Relaxed structures from a DFT study of a Si dangling bond (backed by two Si and one O) near the interface of HfO2/nitrided SiO2 on Si(001)

They can include metastable forms and reference structures, such as a clean host or a free molecule. Learned potentials proposed many of the starting structures, and made any amorphous part.

A periodic cell (H3Hf33N8O122Si124, net moment 1 μB), relaxed in HSE06:
290
Lattice="10.8885 0 0 0 10.8885 0 0.129 1.8907 38.3862" pbc="T T T"
O 0.237 6.107 0.033
O 2.232 8.248 0.056
Si 6.531 1.251 0.308
Si 1.686 2.228 0.276
Si 7.028 7.469 0.345
Si 9.159 9.765 0.341
Si 9.967 4.982 0.405
Si 4.721 10.558 0.446
Si 3.864 4.432 0.53
Si 1.227 7.17 0.827
Si 2.828 0.568 1.543
Si 5.554 3.138 1.525
Si 0.077 3.26 1.663
Si 8.239 5.963 1.669
Si 5.497 8.691 1.668
Si 8.133 0.416 1.784
Si 10.773 8.751 1.784
Si 2.74 5.866 1.994
Si 6.867 4.539 2.946
Si 4.135 1.887 3.008
Si 9.568 1.87 2.981
Si 1.422 10.109 2.953
Si 9.477 7.338 3.142
Si 4.154 7.354 3.091
Si 1.341 4.506 3.229
Si 6.814 9.953 3.161
Si 0.072 0.544 4.36
Si 5.439 0.497 4.406
Si 8.209 3.222 4.363
Si 5.539 5.941 4.367
Si 2.74 8.722 4.377
Si 2.795 3.182 4.471
Si 10.87 5.957 4.464
Si 8.167 8.658 4.531
Si 6.835 1.863 5.725
Si 4.154 4.604 5.746
Si 1.397 7.336 5.746
Si 9.593 10.06 5.746
Si 1.404 1.845 5.807
Si 9.524 4.575 5.795
Si 6.831 7.275 5.837
Si 4.088 10.046 5.787
Si 8.203 0.515 7.086
Si 0.033 3.23 7.137
Si 5.491 3.225 7.102
Si 2.775 5.965 7.086
Si 0.03 8.681 7.108
Si 5.453 8.673 7.14
Si 2.745 0.491 7.174
Si 8.199 5.932 7.182
Si 4.121 1.889 8.49
Si 9.533 1.861 8.473
Si 1.418 4.613 8.465
Si 6.814 4.577 8.494
Si 4.108 7.3 8.489
Si 9.598 7.306 8.503
Si 1.366 10.011 8.492
Si 6.852 10.05 8.471
Si 5.493 0.534 9.842
Si 10.893 0.498 9.821
Si 8.194 3.245 9.825
Si 2.764 3.267 9.849
Si 2.708 8.624 9.817
Si 8.202 8.661 9.824
Si 5.457 5.928 9.852
Si 0.101 5.961 9.875
Si 1.35 1.903 11.142
Si 4.069 10.006 11.088
Si 6.817 1.961 11.214
Si 9.593 4.575 11.168
Si 6.86 7.268 11.174
Si 9.579 9.992 11.188
Si 4.087 4.632 11.274
Si 1.477 7.273 11.309
Si 5.371 8.585 12.414
Si 2.712 11.393 12.401
Si 8.216 11.437 12.429
Si 8.275 5.929 12.539
Si 10.924 3.247 12.576
Si 5.456 3.329 12.647
Si 0.071 8.636 12.584
Si 2.837 5.955 12.8
Si 6.712 10.083 13.528
Si 3.981 1.88 13.792
Si 1.437 10.049 13.849
Si 9.545 1.813 13.872
Si 6.881 4.709 14.02
Si 9.644 7.262 13.968
Si 1.363 4.57 14.082
Si 4.311 7.331 14.168
Si 7.832 8.493 14.694
Si 5.196 11.172 14.921
Si 8.367 3.345 15.187
Si 3.03 9.004 15.213
Si 0.209 11.521 15.192
Si 2.417 2.838 15.274
Si 6.482 6.716 15.314
Si 10.596 5.599 15.473
O 9.505 4.416 15.578
O 4.156 10.123 15.608
O 1.28 1.738 15.764
H 7.995 9.136 16.004
O 5.962 1.025 16.113
O 10.36 10.718 16.411
H 3.109 3.33 16.486
O 7.834 2.747 16.607
O 2.279 8.587 16.601
O 7.24 6.743 16.859
O 10.8 5.871 17.082
Si 6.994 1.511 17.217
O 7.983 11.172 17.549
Si 9.393 10.389 17.654
O 2.28 6.29 17.808
O 4.452 7.818 17.817
O 9.22 8.756 17.789
Si 2.823 7.8 17.918
Si 7.951 7.736 17.985
O 6.064 2.015 18.434
Si 0.873 5.698 18.38
O 6.798 8.76 18.454
O 4.212 3.946 18.848
O 1.414 4.175 18.763
O 10.076 11.023 18.985
Si 5.412 8.227 19.056
Si 5.636 3.297 19.294
O 8.272 6.732 19.264
N 2.391 8.351 19.433
Si 2.796 4.231 19.634
N 6.885 4.337 19.589
O 0.261 6.402 19.718
O 2.729 11.085 19.845
O 5.721 6.888 19.927
O 4.82 9.417 19.956
Si 7.023 5.933 20.052
Si 3.221 9.585 20.215
O 8.392 1.91 20.313
Si 9.58 11.756 20.324
O 2.794 5.542 20.543
O 2.835 2.916 20.67
O 0.077 1.686 20.904
O 5.465 2.69 20.904
O 9.785 4.227 21.102
Hf 1.807 7.284 21.178
Hf 7.742 3.544 21.437
O 9.407 10.592 21.417
Hf 9.751 6.337 21.497
O 10.774 8.26 21.594
Hf 1.931 11.516 21.582
Si 4.068 2.773 21.726
N 7.592 5.712 21.655
N 2.684 9.438 21.849
Si 10.601 3.03 21.872
O 8.34 8.216 21.967
Si 9.589 9.203 22.178
O 0.653 5.89 22.294
O 3.588 1.411 22.483
O 1.065 3.331 22.631
O 9.33 2.505 22.734
O 4.077 3.981 22.8
O 2.984 6.753 22.848
O 5.481 8.161 23.045
Hf 7.121 7.147 23.248
O 7.011 3.412 23.387
Hf 2.15 4.954 23.408
O 1.37 11.306 23.506
O 9.224 6.335 23.648
Hf 3.646 8.531 23.666
O 9.705 9.596 23.751
O 1.459 8.372 24.311
Hf 8.364 2.304 24.54
Hf 5.35 4.127 24.545
Hf 3.074 1.271 24.587
O 4.942 2.116 24.627
O 6.384 5.885 24.759
O 7.111 11.572 24.759
Hf 0.571 9.994 24.948
O 1.083 5.654 24.974
O 3.593 10.276 25.032
O 2.05 3.011 25.058
O 3.607 4.913 25.135
O 7.503 8.297 25.056
O 9.818 11.834 25.081
O 9.909 3.658 25.186
Hf 9.94 5.648 25.336
Hf 8.316 10.098 25.349
O 3.744 7.644 25.494
Hf 0.333 2.292 25.967
Hf 1.949 7.233 26.004
O 1.5 11.501 26.009
O 9.952 9.47 26.286
O 7.711 2.587 26.431
Hf 5.779 1.419 26.474
Hf 6.91 6.865 26.539
O 5.331 3.6 26.615
O 8.492 5.758 26.623
O 3.659 1.614 26.697
Hf 3.221 3.783 26.841
O 1.44 9.071 26.754
O 10.874 6.692 27.042
Hf 3.067 10.399 27.198
O 5.581 8.191 27.345
O 7.7 10.897 27.277
O 10.235 1.81 27.629
O 1.399 3.243 27.593
O 2.618 5.934 27.631
O 5.1 10.638 27.554
O 5.851 5.77 27.934
O 8.095 8.223 27.997
Hf 10.087 8.485 27.992
Hf 8.295 1.829 28.257
O 6.221 1.959 28.419
Hf 6.568 9.556 28.539
Hf 4.397 7.172 28.637
O 3.089 8.791 28.641
O 1.922 11.225 28.673
O 3.884 3.822 28.84
Hf 5.935 3.916 28.809
Hf 0.896 5.727 28.86
Hf 0.727 1.973 29.198
O 7.923 3.599 29.34
O 0.554 7.665 29.349
O 10.316 10.014 29.267
O 10.706 4.074 29.536
O 5.622 8.307 29.842
Hf 1.525 9.59 29.936
O 9.524 1.696 29.967
O 2.066 5.67 30.348
O 4.641 6.052 30.347
O 7.37 10.48 30.282
O 1.99 2.869 30.612
Hf 3.42 4.373 30.798
O 5.508 3.569 30.89
Hf 9.303 3.674 30.918
O 0.833 11.609 30.941
O 8.824 5.573 31.162
O 3 9.797 31.181
Hf 9.719 10.921 31.204
O 0.162 9.268 31.644
Hf 5.491 7.465 31.736
Si 6.701 10.663 31.855
N 5.545 11.946 32.063
Si 6.027 2.657 32.155
O 7.705 2.768 32.311
Hf 1.177 2.27 32.398
O 0.157 4.121 32.362
N 5.716 9.383 32.381
Si 8.48 6.381 32.522
N 10.092 1.762 32.565
O 6.906 6.487 32.648
O 0.546 6.679 32.635
O 9.119 7.888 32.554
Si 10.713 8.136 32.736
Hf 4 10.465 32.651
N 8.168 10.982 32.66
O 3.078 3.863 32.815
O 4.016 6.968 32.91
Si 8.577 12.491 33.286
Si 10.884 5.354 33.396
O 5.556 3.429 33.501
O 2.585 12.05 33.492
O 9.29 5.573 33.692
O 2.945 9.499 34.03
Si 4.128 3.877 34.078
O 0.336 8.678 34.164
Si 3.976 6.804 34.505
O 0.711 5.04 34.817
Si 1.829 8.636 34.788
O 8.29 1.895 34.873
O 1.031 2.51 34.875
O 4.247 5.258 34.865
Si 2.488 1.747 35.019
O 2.483 7.173 35.014
O 3.658 2.816 35.212
O 5.138 7.686 35.242
Si 0.438 3.778 35.789
O 9.742 3.699 36.01
O 1.603 9.258 36.249
Si 8.675 2.52 36.336
O 2.532 11.657 36.258
Si 5.142 8.336 36.718
O 4.246 9.688 36.671
Si 2.733 10.19 36.89
O 7.387 3.089 37.166
O 1.219 3.715 37.183
O 6.585 8.735 37.32
O 9.542 12.384 37.271
H 4.607 12.097 37.418
O 4.485 7.24 37.684
O 2.92 5.259 38.303
O 8.258 10.473 38.289

A periodic cell (H3Hf33N8O122Si124, charge -1), relaxed in HSE06:
290
Lattice="10.8885 0 0 0 10.8885 0 0.129 1.8907 38.3862" pbc="T T T"
O 2.239 8.234 0.065
Si 6.531 1.248 0.325
Si 1.642 2.25 0.313
Si 7.056 7.424 0.382
Si 9.153 9.75 0.357
Si 3.848 4.431 0.535
Si 4.726 10.548 0.469
Si 1.209 7.139 0.811
Si 2.817 0.569 1.544
Si 5.557 3.148 1.528
Si 10.881 3.357 1.589
Si 8.346 5.872 1.576
Si 5.51 8.672 1.681
Si 8.144 0.421 1.794
Si 10.769 8.725 1.788
Si 2.723 5.859 2.003
Si 6.902 4.566 2.91
Si 1.418 10.096 2.947
Si 4.135 1.885 3.004
Si 9.6 1.893 2.952
Si 4.15 7.343 3.093
Si 9.454 7.293 3.11
Si 1.312 4.473 3.201
Si 6.821 9.948 3.164
Si 0.067 0.54 4.344
Si 8.211 3.218 4.337
Si 5.441 0.494 4.401
Si 5.547 5.928 4.35
Si 10.871 5.947 4.445
Si 2.735 8.713 4.374
Si 2.785 3.181 4.457
Si 8.179 8.637 4.515
Si 6.841 1.864 5.711
Si 4.155 4.595 5.731
Si 1.391 7.323 5.737
Si 9.594 10.05 5.732
Si 1.404 1.835 5.795
Si 9.524 4.568 5.779
Si 6.83 7.268 5.824
Si 4.087 10.04 5.779
Si 8.204 0.508 7.072
Si 0.032 3.222 7.124
Si 5.492 3.219 7.091
Si 2.776 5.956 7.074
Si 0.03 8.673 7.099
Si 5.454 8.664 7.13
Si 2.743 0.484 7.167
Si 8.199 5.923 7.17
Si 4.122 1.882 8.48
Si 9.533 1.852 8.463
Si 1.417 4.605 8.454
Si 6.815 4.57 8.485
Si 4.107 7.292 8.479
Si 9.597 7.299 8.493
Si 1.366 10.003 8.485
Si 6.852 10.044 8.46
Si 5.493 0.527 9.834
Si 10.893 0.491 9.814
Si 8.194 3.237 9.817
Si 2.764 3.26 9.839
Si 5.457 5.921 9.845
Si 2.709 8.617 9.811
Si 8.202 8.655 9.814
Si 0.1 5.952 9.866
Si 1.351 1.895 11.135
Si 4.069 9.999 11.083
Si 6.817 1.953 11.208
Si 9.592 4.567 11.161
Si 6.859 7.264 11.167
Si 9.577 9.985 11.182
Si 4.087 4.624 11.268
Si 1.476 7.265 11.301
Si 5.373 8.582 12.412
Si 2.712 11.385 12.397
Si 8.214 11.43 12.426
Si 8.275 5.924 12.531
Si 10.924 3.24 12.568
Si 5.457 3.322 12.642
Si 0.069 8.628 12.577
Si 2.834 5.947 12.792
Si 6.714 10.077 13.534
Si 3.983 1.872 13.79
Si 1.433 10.04 13.844
Si 9.546 1.808 13.868
Si 6.882 4.706 14.014
Si 9.643 7.252 13.964
Si 1.361 4.561 14.077
Si 4.309 7.322 14.162
Si 7.834 8.483 14.697
Si 5.19 11.162 14.924
Si 8.368 3.342 15.18
Si 3.024 8.993 15.206
Si 0.208 11.516 15.187
Si 2.417 2.83 15.267
Si 6.481 6.71 15.314
Si 10.594 5.589 15.47
O 9.504 4.406 15.602
O 4.148 10.111 15.608
O 1.28 1.729 15.767
H 7.999 9.122 16.011
O 5.938 1.002 16.14
O 10.362 10.718 16.417
H 3.103 3.323 16.483
O 7.817 2.739 16.596
O 2.28 8.575 16.602
O 7.237 6.741 16.871
O 10.808 5.869 17.083
Si 6.987 1.505 17.216
O 7.983 11.173 17.556
Si 9.393 10.391 17.655
O 2.289 6.283 17.827
O 4.454 7.817 17.828
O 9.223 8.758 17.804
Si 2.825 7.797 17.92
Si 7.952 7.737 17.987
O 6.071 2.017 18.444
Si 0.874 5.696 18.382
O 6.801 8.762 18.467
O 1.413 4.173 18.775
O 4.215 3.949 18.859
O 10.075 11.027 18.989
Si 5.414 8.228 19.064
Si 5.639 3.298 19.301
O 8.274 6.736 19.274
N 2.391 8.351 19.437
Si 2.797 4.231 19.641
N 6.886 4.34 19.601
O 0.263 6.401 19.723
O 2.728 11.086 19.849
O 5.722 6.891 19.94
O 4.819 9.419 19.964
Si 7.025 5.937 20.06
Si 3.219 9.586 20.219
O 8.393 1.913 20.326
Si 9.581 11.758 20.329
O 2.793 5.537 20.558
O 2.837 2.913 20.676
O 0.078 1.688 20.912
O 5.468 2.691 20.913
O 9.785 4.228 21.109
Hf 1.806 7.284 21.18
Hf 7.743 3.547 21.447
O 9.409 10.595 21.423
Hf 9.75 6.341 21.499
O 10.773 8.262 21.598
Hf 1.933 11.518 21.587
Si 4.07 2.773 21.733
N 7.593 5.716 21.664
Si 10.602 3.033 21.879
N 2.682 9.441 21.852
O 8.339 8.222 21.976
Si 9.589 9.206 22.185
O 0.65 5.893 22.3
O 3.59 1.412 22.49
O 1.068 3.336 22.635
O 9.334 2.509 22.745
O 4.078 3.982 22.807
O 2.983 6.757 22.852
O 5.48 8.165 23.053
Hf 7.122 7.151 23.256
O 7.014 3.416 23.397
Hf 2.151 4.958 23.413
O 1.37 11.309 23.511
O 9.224 6.34 23.655
Hf 3.643 8.535 23.671
O 9.706 9.6 23.757
O 1.458 8.376 24.316
Hf 3.073 1.277 24.596
O 4.944 2.117 24.632
Hf 8.368 2.307 24.552
Hf 5.35 4.13 24.554
O 6.383 5.889 24.766
O 7.114 11.575 24.761
O 1.085 5.66 24.977
Hf 0.571 9.999 24.955
O 3.591 10.28 25.037
O 2.048 3.015 25.066
O 3.607 4.915 25.14
O 7.503 8.301 25.064
O 9.82 11.837 25.094
O 9.914 3.662 25.198
Hf 9.942 5.653 25.344
Hf 8.316 10.102 25.36
O 3.742 7.645 25.495
Hf 0.335 2.296 25.985
Hf 1.948 7.237 26.012
O 1.5 11.506 26.015
O 9.953 9.469 26.293
O 7.716 2.584 26.443
Hf 5.782 1.424 26.482
Hf 6.91 6.869 26.549
O 5.334 3.604 26.617
O 8.492 5.759 26.629
O 3.661 1.619 26.703
O 1.441 9.078 26.756
Hf 3.223 3.79 26.853
O 10.874 6.697 27.044
Hf 3.064 10.405 27.207
O 5.578 8.192 27.348
O 7.698 10.897 27.279
O 10.235 1.816 27.646
O 1.402 3.25 27.604
O 2.616 5.934 27.632
O 5.098 10.642 27.558
O 5.854 5.773 27.943
O 8.093 8.224 28.005
Hf 10.086 8.49 28.005
Hf 8.296 1.826 28.279
O 6.219 1.963 28.424
Hf 6.564 9.56 28.547
Hf 4.397 7.175 28.647
O 3.086 8.792 28.641
O 1.92 11.234 28.677
O 3.889 3.826 28.847
Hf 5.941 3.919 28.822
Hf 0.895 5.727 28.869
Hf 0.73 1.985 29.222
O 7.928 3.595 29.348
O 10.314 10.02 29.273
O 0.552 7.665 29.353
O 10.71 4.073 29.547
O 5.616 8.313 29.846
Hf 1.53 9.602 29.947
O 9.529 1.7 29.984
O 2.07 5.675 30.348
O 7.352 10.502 30.272
O 4.639 6.06 30.355
O 1.994 2.877 30.632
Hf 3.425 4.378 30.814
O 5.517 3.58 30.892
Hf 9.309 3.675 30.944
O 0.84 11.616 30.952
O 8.817 5.572 31.152
O 3.02 9.832 31.16
Hf 9.732 10.926 31.222
O 0.178 9.27 31.644
Hf 5.481 7.48 31.753
Si 6.698 10.681 31.854
N 5.551 11.968 32.075
Si 6.038 2.676 32.167
O 7.717 2.776 32.319
Hf 1.182 2.283 32.434
O 0.147 4.126 32.371
N 5.714 9.401 32.378
Si 8.48 6.39 32.511
O 9.124 7.895 32.522
N 10.098 1.758 32.585
O 6.906 6.5 32.636
O 0.544 6.676 32.631
Si 10.717 8.134 32.734
Hf 3.996 10.485 32.658
N 8.171 10.988 32.652
O 3.087 3.876 32.822
O 4.013 6.972 32.923
Si 8.579 12.488 33.306
Si 10.879 5.361 33.413
O 5.569 3.471 33.497
O 2.599 12.061 33.508
O 9.282 5.584 33.682
O 2.922 9.487 33.978
Si 4.139 3.898 34.089
O 0.321 8.678 34.161
Si 3.97 6.825 34.526
O 0.706 5.051 34.824
Si 1.816 8.655 34.789
O 8.274 1.873 34.882
O 1.057 2.541 34.862
O 4.236 5.276 34.877
Si 2.504 1.767 35.04
O 2.476 7.197 35.026
O 3.691 2.822 35.21
O 5.138 7.702 35.246
Si 0.434 3.792 35.811
O 9.738 3.666 35.974
O 1.589 9.332 36.214
O 2.546 11.689 36.282
Si 8.671 2.504 36.353
O 4.232 9.692 36.645
Si 5.134 8.343 36.736
Si 2.731 10.211 36.908
O 7.383 3.077 37.17
O 1.222 3.703 37.19
O 6.567 8.739 37.343
O 9.541 12.37 37.279
H 4.627 12.085 37.438
O 4.449 7.24 37.671
O 2.913 5.247 38.314
O 0.409 8.009 38.343
O 8.239 10.474 38.302
Si 10.066 6.821 38.354
